Relaxed crystal structures

KPaSe3 (Pm-3m), relaxed in r2SCAN+rVV10:
{"group": "Pm-3m", "cell": {"a": 5.459}, "sites": [["K", "1a", 0, 0, 0], ["Pa", "1b", 0.5, 0.5, 0.5], ["Se", "3c", 0, 0.5, 0.5]]}

CsSrCl3 (Pm-3m), relaxed in r2SCAN+rVV10:
{"group": "Pm-3m", "cell": {"a": 5.624}, "sites": [["Cs", "1a", 0, 0, 0], ["Sr", "1b", 0.5, 0.5, 0.5], ["Cl", "3c", 0, 0.5, 0.5]]}

CsYbBr3 (Pm-3m), relaxed in r2SCAN+rVV10:
{"group": "Pm-3m", "cell": {"a": 5.651}, "sites": [["Cs", "1a", 0, 0, 0], ["Yb", "1b", 0.5, 0.5, 0.5], ["Br", "3c", 0, 0.5, 0.5]]}

Cs3SeF (Pm-3m), relaxed in r2SCAN+rVV10:
{"group": "Pm-3m", "cell": {"a": 5.645}, "sites": [["Se", "1a", 0, 0, 0], ["F", "1b", 0.5, 0.5, 0.5], ["Cs", "3c", 0, 0.5, 0.5]]}
